Relaxed structures from a DFT study of these cases:
- a Ge dangling bond (backed by two Ge and one O) with added H near the interface of Al2O3 on Ge(001)
- a Ge dangling bond (backed by two Ge and one O) near the interface of Al2O3 on Ge(001)

They can include metastable forms and reference structures, such as a clean host or a free molecule. Learned potentials proposed many of the starting structures, and made any amorphous part.

A periodic cell (Al52Ge96H5O90, charge -1), relaxed in r2SCAN:
243
Lattice="11.3521 0 0 0 11.3521 0 0.9681 0.4424 29.8057" pbc="T T T"
O 8.52 8.747 0.068
Ge 5.017 10.575 0.423
Ge 2.051 1.957 0.509
Ge 4.394 4.232 0.48
Ge 7.471 1.423 0.686
Ge 10.59 4.896 0.732
Ge 1.07 6.554 0.812
Ge 7.457 7.449 0.831
Ge 9.872 9.712 0.878
Ge 3.345 0.323 1.886
Ge 5.972 2.938 1.918
Ge 0.281 3.031 1.896
Ge 3.072 5.745 1.95
Ge 5.84 8.811 1.98
Ge 8.844 5.865 2.105
Ge 0.232 8.479 2.081
Ge 8.767 0.072 2.192
Ge 1.728 10.155 3.222
Ge 4.47 7.264 3.319
Ge 10.284 1.56 3.391
Ge 1.752 4.297 3.443
Ge 7.334 4.419 3.37
Ge 4.626 1.6 3.498
Ge 10.162 7.255 3.631
Ge 7.345 10.001 3.556
Ge 3.081 8.703 4.728
Ge 0.301 0.107 4.804
Ge 8.795 2.98 4.783
Ge 0.298 5.741 4.833
Ge 5.927 5.861 4.78
Ge 5.976 0.135 4.908
Ge 3.159 2.956 4.902
Ge 8.816 8.713 5.022
Ge 1.742 7.2 6.154
Ge 4.509 10.054 6.241
Ge 1.713 1.523 6.254
Ge 7.427 1.552 6.278
Ge 4.573 4.417 6.267
Ge 10.215 4.367 6.256
Ge 7.347 7.225 6.275
Ge 10.404 9.981 6.408
Ge 8.876 0.12 7.64
Ge 3.133 0.132 7.674
Ge 0.278 2.949 7.669
Ge 5.985 2.976 7.659
Ge 3.132 5.831 7.656
Ge 8.77 5.781 7.659
Ge 5.934 8.655 7.677
Ge 0.588 8.315 7.982
H 1.56 7.33 8.92
Ge 4.555 1.556 9.095
Ge 10.203 1.569 9.105
Ge 1.689 4.405 9.079
Ge 7.391 4.373 9.097
Ge 4.518 7.256 9.091
Ge 1.733 10.129 9.123
Ge 7.377 10.103 9.069
Ge 10.118 7.178 9.153
Ge 5.974 5.834 10.45
Ge 5.997 0.166 10.533
Ge 11.648 0.175 10.493
Ge 3.077 2.94 10.498
Ge 8.798 2.972 10.533
Ge 11.621 5.799 10.543
Ge 3.106 8.668 10.508
Ge 8.738 8.662 10.526
Ge 4.55 4.398 11.807
Ge 4.525 10.075 11.886
Ge 10.223 10.11 11.869
Ge 1.678 1.526 12.007
Ge 7.428 1.565 12.002
Ge 10.253 4.329 11.965
Ge 7.333 7.21 11.957
Ge 1.689 7.276 11.952
Ge 3.161 5.782 13.244
Ge 5.927 3.047 13.296
Ge 8.819 5.772 13.318
Ge 5.874 8.67 13.318
Ge 11.62 8.764 13.342
Ge 3.142 11.435 13.386
Ge 8.944 11.509 13.403
Ge 11.545 2.853 13.474
Ge 1.795 4.315 14.637
Ge 7.358 10.091 14.61
Ge 4.646 1.5 14.718
Ge 4.465 7.205 14.749
Ge 10.183 7.306 14.673
Ge 7.442 4.323 14.773
Ge 1.639 10.157 14.908
Ge 10.121 1.607 15.152
Ge 11.758 5.887 15.822
Ge 6.445 0.5 15.975
Ge 6.252 6.058 15.984
Ge 8.56 8.575 16.029
Ge 3.104 2.796 16.097
Ge 2.774 8.364 16.148
Ge 7.942 2.469 16.363
Ge 0.568 0.428 16.565
O 7.457 7.241 16.679
O 1.485 7.066 16.827
H 11.034 5.202 16.996
O 1.769 1.906 17.089
O 6.374 3.137 17.381
O 9.109 9.488 17.388
H 5.932 11.519 17.363
O 3.575 9.123 17.472
O 3.579 3.547 17.647
O 5.769 5.848 17.719
O 8.704 2.322 18.059
O 11.716 10.99 18.09
O 6.476 9.156 18.2
Al 5.247 4.221 18.391
Al 6.6 7.345 18.534
Al 1.843 3.137 18.565
Al 0.987 6.753 18.582
Al 4.781 9.174 18.686
O 1.682 5.084 18.813
Al 7.048 2.412 18.975
O 11.412 3.051 18.981
Al 8.345 9.366 18.988
O 5.771 1.284 19.235
O 1.267 8.313 19.208
O 10.746 6.201 19.33
O 8.135 7.57 19.392
Al 11.697 9.771 19.385
Al 9.865 2.214 19.531
O 5.057 7.675 19.574
O 6.613 3.955 19.733
O 4.365 4.767 19.828
O 10.06 9.159 19.842
O 4.454 10.391 19.927
Al 11.201 4.572 20.029
O 7.704 10.652 20.048
O 2.491 3.001 20.224
Al 6.021 11.291 20.219
O 8.106 1.882 20.347
Al 2.707 4.917 20.332
Al 9.782 7.429 20.325
O 10.261 0.691 20.554
O 9.768 3.734 20.681
O 1.357 10.691 20.699
Al 5.623 4.42 21.134
O 2.958 6.564 21.087
Al 3.095 10.47 21.088
O 1.058 4.958 21.286
Al 4.525 7.49 21.263
Al 8.543 11.66 21.35
Al 8.404 3.115 21.604
Al 11.616 0.436 21.653
O 5.651 6.119 21.699
O 11.166 7.373 21.72
O 8.774 6.964 21.814
Al 2.723 2.384 21.871
Al 1.395 6.608 21.925
O 3.448 0.647 22.017
O 3.51 8.984 22.002
O 6.265 11.518 21.995
O 4.57 3.29 22.063
O 6.246 8.507 22.108
O 0.965 1.89 22.324
O 7.262 4.208 22.341
Al 7.072 6.971 22.28
O 8.812 1.667 22.575
O 8.501 10.332 22.678
Al 4.906 0.595 23.064
Al 10.035 7.095 23.054
Al 6.761 9.862 23.112
O 11.267 10.886 23.157
O 2.576 3.245 23.496
O 1.717 6.699 23.588
Al 4.297 3.453 23.813
Al 3.848 9.06 23.759
O 5.107 10.369 23.865
O 7.395 6.434 23.951
Al 9.757 10.243 23.977
Al 0.897 2.686 24.053
Al 7.111 4.579 24.1
O 10.38 5.775 24.226
O 9.998 8.446 24.177
O 4.828 1.821 24.316
Al 8.861 1.828 24.289
O 10.291 2.887 24.43
O 4.437 7.588 24.376
O 5.304 4.767 24.523
O 7.369 2.756 24.576
O 2.581 10.011 24.635
Al 1.042 10.91 24.564
Al 12.128 5.916 24.723
O 7.138 9.111 24.836
O 9.02 11.56 24.999
O 1.315 1.229 25.059
O 0.872 4.231 25.181
Al 9.932 4.394 25.392
Al 4.899 6.335 25.436
Al 7.645 7.459 25.374
O 11.207 10.061 25.583
O 8.154 4.708 25.674
Al 10.716 8.249 25.942
Al 5.171 1.461 26.06
O 12.012 6.971 26.139
O 6.575 11.722 26.183
Al 7.3 3.236 26.334
Al 6.421 9.964 26.276
O 9.046 7.63 26.413
Al 3.239 10.136 26.364
O 3.719 0.568 26.456
O 6.34 6.873 26.465
O 2.762 3.089 26.659
O 3.764 5.87 26.711
Al 8.39 11.669 26.741
Al 2.124 1.433 26.778
O 5.653 2.973 26.819
O 8.508 2.14 26.916
O 4.874 9.586 26.943
Al 0.908 3.831 26.96
O 10.447 4.049 27.047
O 2.752 8.496 26.953
O 1.688 10.959 27.224
Al 2.138 6.826 27.27
O 7.916 9.95 27.326
Al 11.261 10.564 27.445
O 11.931 2.161 27.494
Al 3.46 4.344 27.615
O 9.98 11.735 27.581
O 10.715 8.896 27.657
Al 10.135 2.269 27.773
O 1.77 5.082 27.862
Al 8.984 8.657 27.959
Al 6.398 6.812 28.276
Al 3.878 8.601 28.427
O 6.236 5.175 28.864
O 8.001 7.446 28.898
H 5.549 10.528 28.873
O 2.614 1.351 28.966
O 2.547 7.32 28.968
Al 2.132 11.03 28.997
O 5.249 7.781 29.056
H 10.974 5.082 29.162
O 11.768 10.79 29.304
O 9.602 2.599 29.432
O 3.952 3.769 29.355
O 3.3 9.912 29.44
O 7.313 0.752 29.653

A periodic cell (Al52Ge96H5O90, charge +1), relaxed in HSE06:
243
Lattice="11.3521 0 0 0 11.3521 0 0.9681 0.4424 29.8057" pbc="T T T"
O 8.527 8.755 0.085
Ge 5.003 10.573 0.418
Ge 2.056 1.976 0.511
Ge 4.389 4.239 0.472
Ge 7.469 1.431 0.668
Ge 10.594 4.887 0.723
Ge 1.068 6.558 0.795
Ge 7.458 7.463 0.803
Ge 9.874 9.722 0.853
Ge 3.355 0.35 1.872
Ge 5.969 2.944 1.907
Ge 0.301 3.049 1.915
Ge 3.075 5.758 1.933
Ge 5.834 8.81 1.97
Ge 8.83 5.862 2.073
Ge 0.237 8.492 2.054
Ge 8.774 0.081 2.173
Ge 1.74 10.179 3.164
Ge 4.465 7.264 3.315
Ge 10.278 1.576 3.376
Ge 1.776 4.318 3.447
Ge 7.329 4.423 3.359
Ge 4.637 1.606 3.498
Ge 7.334 10.018 3.528
Ge 10.163 7.25 3.589
Ge 3.109 8.778 4.683
Ge 0.356 0.155 4.765
Ge 8.794 2.989 4.774
Ge 0.265 5.713 4.816
Ge 5.938 5.881 4.777
Ge 5.988 0.142 4.906
Ge 3.153 2.946 4.904
Ge 8.765 8.664 4.966
Ge 1.464 7.485 5.989
Ge 4.625 4.376 6.234
Ge 10.229 10.145 6.243
Ge 1.733 1.52 6.287
Ge 7.432 1.564 6.272
Ge 10.203 4.362 6.268
Ge 7.353 7.209 6.306
Ge 4.523 10.072 6.252
H 2.576 6.695 6.949
Ge 3.148 0.117 7.702
Ge 8.835 0.17 7.705
Ge 0.275 2.942 7.668
Ge 6.012 2.966 7.689
Ge 8.803 5.789 7.685
Ge 5.948 8.662 7.677
Ge 11.574 8.71 7.701
Ge 3.367 5.602 7.925
Ge 4.574 1.544 9.116
Ge 10.245 1.56 9.143
Ge 7.426 4.371 9.117
Ge 10.204 7.214 9.121
Ge 1.724 10.061 9.092
Ge 7.391 10.076 9.103
Ge 1.664 4.337 9.156
Ge 4.613 7.275 9.182
Ge 6.037 5.811 10.519
Ge 3.096 8.641 10.526
Ge 8.789 8.645 10.544
Ge 11.686 11.485 10.512
Ge 6.018 0.16 10.558
Ge 3.107 2.907 10.551
Ge 8.816 2.959 10.556
Ge 11.647 5.823 10.568
Ge 4.57 4.389 11.841
Ge 4.521 10.078 11.888
Ge 10.236 10.111 11.893
Ge 1.692 1.5 12.035
Ge 7.445 1.558 12.035
Ge 10.259 4.34 11.972
Ge 7.381 7.215 11.998
Ge 1.704 7.267 12
Ge 5.94 3.035 13.327
Ge 3.183 5.771 13.272
Ge 5.874 8.664 13.321
Ge 8.85 5.774 13.357
Ge 11.626 8.769 13.369
Ge 3.152 11.419 13.416
Ge 8.965 11.515 13.428
Ge 11.56 2.856 13.474
Ge 7.366 10.092 14.607
Ge 4.654 1.49 14.743
Ge 1.807 4.306 14.65
Ge 10.204 7.311 14.711
Ge 7.451 4.326 14.791
Ge 4.476 7.206 14.769
Ge 1.647 10.149 14.935
Ge 10.126 1.63 15.168
Ge 11.781 5.884 15.848
Ge 6.461 0.493 15.987
Ge 6.264 6.062 16.006
Ge 8.554 8.577 16.045
Ge 3.106 2.785 16.119
Ge 2.777 8.352 16.172
Ge 7.911 2.488 16.393
Ge 0.574 0.442 16.573
O 7.465 7.244 16.668
O 1.515 7.053 16.83
H 11.055 5.198 17.019
O 1.765 1.907 17.085
O 6.368 3.141 17.377
O 9.093 9.505 17.385
H 5.961 11.52 17.383
O 3.599 9.123 17.462
O 3.577 3.544 17.649
O 5.786 5.848 17.726
O 8.697 2.336 18.052
O 11.71 10.987 18.074
O 6.476 9.148 18.203
Al 5.245 4.224 18.407
Al 1.834 3.149 18.581
Al 0.991 6.752 18.601
Al 6.596 7.351 18.563
Al 4.784 9.175 18.695
O 1.685 5.084 18.807
Al 7.041 2.4 18.981
O 11.404 3.059 18.978
Al 8.354 9.363 18.997
O 5.792 1.242 19.193
O 1.264 8.325 19.177
O 10.749 6.201 19.33
O 8.141 7.57 19.39
Al 11.696 9.776 19.381
Al 9.86 2.222 19.54
O 5.056 7.676 19.578
O 6.585 3.932 19.735
O 4.357 4.777 19.829
O 10.064 9.155 19.833
O 4.453 10.39 19.928
Al 11.192 4.574 20.033
O 7.71 10.645 20.054
O 2.486 3.008 20.227
Al 6.026 11.277 20.219
O 8.106 1.881 20.34
Al 2.702 4.921 20.335
Al 9.785 7.429 20.331
O 10.262 0.697 20.551
O 9.756 3.735 20.674
O 1.356 10.692 20.691
Al 5.612 4.423 21.14
O 2.944 6.572 21.081
Al 3.094 10.473 21.088
O 1.054 4.96 21.277
Al 4.517 7.491 21.266
Al 8.547 11.661 21.347
Al 11.618 0.437 21.648
Al 8.394 3.116 21.6
O 5.646 6.123 21.696
O 11.157 7.365 21.717
O 8.767 6.975 21.819
Al 2.719 2.385 21.874
Al 1.386 6.603 21.925
O 3.444 0.649 22.013
O 3.509 8.987 22.002
O 6.253 11.512 21.99
O 4.555 3.296 22.061
O 6.236 8.505 22.114
O 0.964 1.889 22.321
O 7.251 4.209 22.332
Al 7.064 6.974 22.283
O 8.807 1.671 22.565
O 8.493 10.338 22.674
Al 4.899 0.594 23.059
Al 10.03 7.098 23.055
Al 6.754 9.866 23.104
O 11.268 10.883 23.15
O 2.57 3.242 23.497
O 1.701 6.693 23.585
Al 4.29 3.452 23.807
Al 3.851 9.063 23.756
O 5.107 10.374 23.87
Al 0.89 2.687 24.043
O 7.381 6.432 23.952
Al 9.754 10.246 23.961
Al 7.103 4.577 24.093
O 10.372 5.783 24.233
O 10 8.454 24.172
O 4.822 1.823 24.309
Al 8.862 1.831 24.276
O 10.29 2.888 24.422
O 4.424 7.595 24.39
O 5.295 4.764 24.523
O 7.368 2.754 24.559
O 2.585 10.016 24.635
Al 1.042 10.906 24.552
Al 12.115 5.919 24.723
O 7.128 9.113 24.832
O 1.309 1.227 25.045
O 9.026 11.563 24.985
O 0.862 4.234 25.178
Al 9.927 4.39 25.385
Al 4.894 6.334 25.43
Al 7.629 7.462 25.366
O 11.216 10.061 25.579
O 8.149 4.7 25.663
Al 10.712 8.253 25.928
Al 5.168 1.466 26.049
O 12.015 6.982 26.137
O 6.572 11.728 26.171
Al 7.299 3.226 26.311
Al 6.408 9.974 26.257
O 9.035 7.633 26.398
Al 3.239 10.147 26.355
O 3.712 0.581 26.458
O 6.329 6.881 26.469
Al 2.108 1.437 26.736
O 2.75 3.093 26.666
O 3.762 5.877 26.717
Al 8.39 11.671 26.714
O 5.66 2.967 26.816
O 8.507 2.136 26.902
Al 0.899 3.833 26.951
O 10.441 4.047 27.044
O 2.755 8.511 26.965
O 4.872 9.609 26.964
O 1.685 10.972 27.219
Al 2.139 6.838 27.258
O 7.901 9.962 27.314
Al 11.254 10.569 27.419
O 11.927 2.161 27.481
Al 3.438 4.355 27.605
O 10.693 8.907 27.645
O 9.973 11.736 27.572
Al 10.131 2.268 27.751
O 1.761 5.09 27.862
Al 8.965 8.664 27.913
Al 6.38 6.832 28.271
Al 3.878 8.624 28.425
O 6.248 5.205 28.894
O 7.988 7.476 28.893
H 5.534 10.521 28.872
O 2.587 1.361 29.013
O 2.539 7.328 28.966
Al 2.128 11.04 28.979
O 5.235 7.79 29.074
H 10.976 5.04 29.159
O 11.765 10.786 29.293
O 9.595 2.595 29.42
O 3.946 3.784 29.369
O 3.287 9.924 29.457
O 7.296 0.753 29.694

A periodic cell (Al52Ge96H5O90, net moment 1 μB), relaxed in HSE06:
243
Lattice="11.3521 0 0 0 11.3521 0 0.9681 0.4424 29.8057" pbc="T T T"
O 8.516 8.754 0.071
Ge 5.003 10.585 0.428
Ge 2.057 1.995 0.506
Ge 4.388 4.25 0.472
Ge 7.462 1.437 0.674
Ge 10.584 4.894 0.743
Ge 1.06 6.566 0.805
Ge 7.437 7.466 0.802
Ge 9.864 9.72 0.853
Ge 3.344 0.368 1.861
Ge 5.962 2.95 1.914
Ge 0.301 3.054 1.923
Ge 3.07 5.762 1.941
Ge 5.827 8.82 1.982
Ge 8.804 5.871 2.069
Ge 0.227 8.499 2.063
Ge 8.771 0.085 2.175
Ge 1.739 10.198 3.155
Ge 4.451 7.273 3.328
Ge 10.275 1.58 3.382
Ge 7.321 4.428 3.368
Ge 4.625 1.611 3.501
Ge 1.765 4.333 3.462
Ge 7.329 10.027 3.537
Ge 10.138 7.254 3.578
Ge 3.073 8.788 4.673
Ge 0.354 0.157 4.768
Ge 8.795 2.994 4.781
Ge 0.255 5.759 4.808
Ge 5.923 5.876 4.791
Ge 5.98 0.149 4.912
Ge 3.153 2.959 4.914
Ge 8.761 8.671 4.97
Ge 1.467 7.51 5.987
Ge 4.513 10.063 6.24
Ge 10.226 10.152 6.248
Ge 1.731 1.524 6.29
Ge 7.434 1.565 6.28
Ge 4.626 4.367 6.266
Ge 10.218 4.374 6.261
Ge 7.348 7.211 6.307
H 2.496 6.604 6.96
Ge 8.828 0.166 7.7
Ge 0.282 2.95 7.678
Ge 6.01 2.96 7.688
Ge 8.803 5.785 7.682
Ge 5.93 8.65 7.682
Ge 11.568 8.713 7.674
Ge 3.146 11.463 7.7
Ge 3.376 5.563 7.941
Ge 4.572 1.538 9.117
Ge 10.247 1.554 9.137
Ge 7.421 4.368 9.116
Ge 10.215 7.212 9.109
Ge 1.716 10.048 9.083
Ge 7.388 10.063 9.099
Ge 1.698 4.311 9.177
Ge 4.612 7.237 9.182
Ge 6.045 5.813 10.525
Ge 3.101 8.626 10.511
Ge 8.792 8.633 10.538
Ge 11.69 11.48 10.509
Ge 3.102 2.877 10.571
Ge 8.818 2.955 10.55
Ge 11.66 5.81 10.555
Ge 6.017 11.501 10.554
Ge 4.573 4.379 11.833
Ge 4.521 10.062 11.883
Ge 10.237 10.104 11.887
Ge 7.444 1.553 12.029
Ge 10.266 4.334 11.966
Ge 7.393 7.201 12.005
Ge 1.705 7.262 11.993
Ge 1.697 1.477 12.053
Ge 5.941 3.031 13.325
Ge 3.185 5.763 13.266
Ge 5.881 8.654 13.316
Ge 8.862 5.764 13.361
Ge 11.629 8.762 13.366
Ge 3.156 11.395 13.424
Ge 8.964 11.506 13.422
Ge 11.56 2.846 13.473
Ge 1.809 4.299 14.648
Ge 7.366 10.086 14.606
Ge 4.656 1.481 14.741
Ge 10.21 7.302 14.713
Ge 7.459 4.316 14.791
Ge 4.48 7.197 14.764
Ge 1.653 10.134 14.941
Ge 10.129 1.615 15.164
Ge 11.787 5.878 15.85
Ge 6.467 0.492 15.986
Ge 6.268 6.054 16.003
Ge 8.558 8.571 16.041
Ge 3.108 2.779 16.116
Ge 2.786 8.342 16.173
Ge 7.934 2.475 16.384
Ge 0.577 0.431 16.57
O 7.462 7.243 16.675
O 1.522 7.044 16.839
H 11.062 5.195 17.025
O 1.769 1.9 17.09
O 6.376 3.139 17.382
O 9.096 9.496 17.388
H 5.966 11.5 17.376
O 3.6 9.112 17.472
O 3.578 3.539 17.651
O 5.787 5.844 17.727
O 8.706 2.333 18.058
O 11.711 10.985 18.08
O 6.482 9.149 18.21
Al 5.251 4.218 18.403
Al 1.842 3.142 18.578
Al 0.993 6.749 18.599
Al 6.602 7.347 18.553
Al 4.79 9.172 18.697
O 1.685 5.08 18.814
Al 7.046 2.402 18.977
O 11.411 3.054 18.982
Al 8.353 9.362 18.995
O 5.791 1.252 19.207
O 1.262 8.319 19.187
O 10.752 6.198 19.331
O 8.144 7.567 19.39
Al 11.697 9.773 19.381
Al 9.864 2.22 19.538
O 5.062 7.673 19.58
O 6.596 3.935 19.738
O 4.363 4.773 19.828
O 10.065 9.154 19.836
O 4.458 10.389 19.93
Al 11.201 4.571 20.031
O 7.714 10.647 20.054
O 2.491 3.005 20.228
Al 6.03 11.28 20.219
O 8.11 1.88 20.341
Al 2.707 4.917 20.335
Al 9.788 7.427 20.329
O 10.266 0.697 20.555
O 9.763 3.735 20.674
O 1.359 10.692 20.693
Al 5.617 4.423 21.138
O 2.949 6.569 21.082
Al 3.098 10.473 21.088
O 1.059 4.957 21.28
Al 4.521 7.491 21.267
Al 8.551 11.663 21.347
Al 11.623 0.438 21.65
Al 8.397 3.118 21.596
O 5.649 6.123 21.698
O 11.161 7.364 21.717
O 8.771 6.976 21.817
Al 2.723 2.386 21.875
Al 1.39 6.602 21.924
O 3.448 0.65 22.012
O 3.511 8.987 22.003
O 6.258 11.512 21.992
O 4.561 3.298 22.062
O 6.241 8.507 22.112
O 0.97 1.89 22.323
O 7.257 4.215 22.331
Al 7.068 6.976 22.28
O 8.808 1.674 22.566
O 8.498 10.339 22.674
Al 4.903 0.595 23.059
Al 10.032 7.101 23.053
Al 6.757 9.867 23.103
O 11.273 10.888 23.152
O 2.574 3.245 23.497
O 1.704 6.694 23.584
Al 4.295 3.454 23.808
Al 3.851 9.067 23.759
O 7.385 6.437 23.949
O 5.108 10.375 23.865
Al 0.894 2.691 24.046
Al 9.759 10.25 23.962
Al 7.104 4.584 24.09
O 10.373 5.786 24.229
O 10.002 8.458 24.17
O 4.824 1.823 24.308
Al 8.863 1.836 24.278
O 10.292 2.893 24.417
O 4.424 7.594 24.381
O 5.297 4.769 24.521
O 7.369 2.761 24.553
O 2.586 10.023 24.636
Al 1.044 10.915 24.559
Al 12.115 5.925 24.723
O 7.129 9.115 24.829
O 9.026 11.567 24.982
O 1.311 1.235 25.05
O 0.862 4.239 25.174
Al 9.927 4.394 25.381
Al 4.891 6.339 25.43
Al 7.63 7.466 25.367
O 11.212 10.068 25.577
O 8.15 4.705 25.658
Al 10.708 8.26 25.93
Al 5.171 1.467 26.05
O 12.01 6.991 26.131
O 6.575 11.73 26.164
Al 7.301 3.231 26.306
Al 6.41 9.977 26.257
O 9.034 7.641 26.398
Al 3.238 10.156 26.361
O 3.712 0.589 26.46
O 6.327 6.882 26.462
O 2.746 3.105 26.667
O 3.755 5.886 26.712
Al 8.391 11.673 26.712
Al 2.11 1.447 26.754
O 5.665 2.968 26.809
O 8.512 2.14 26.884
Al 0.894 3.841 26.949
O 4.87 9.611 26.948
O 10.438 4.055 27.038
O 2.749 8.518 26.96
O 1.683 10.98 27.219
Al 2.13 6.848 27.261
O 7.904 9.967 27.308
Al 11.254 10.575 27.425
O 11.921 2.171 27.48
Al 3.427 4.371 27.61
O 10.694 8.912 27.643
O 9.973 11.742 27.569
Al 10.127 2.274 27.753
O 1.749 5.104 27.852
Al 8.966 8.672 27.924
Al 6.375 6.833 28.267
Al 3.865 8.624 28.427
O 6.248 5.208 28.888
O 7.975 7.485 28.883
H 5.54 10.517 28.885
O 2.581 1.377 29
O 2.525 7.337 28.967
Al 2.122 11.054 28.986
O 5.223 7.789 29.059
H 10.987 5.045 29.171
O 11.759 10.792 29.29
O 9.58 2.601 29.412
O 3.941 3.806 29.351
O 3.285 9.935 29.442
O 7.3 0.755 29.688
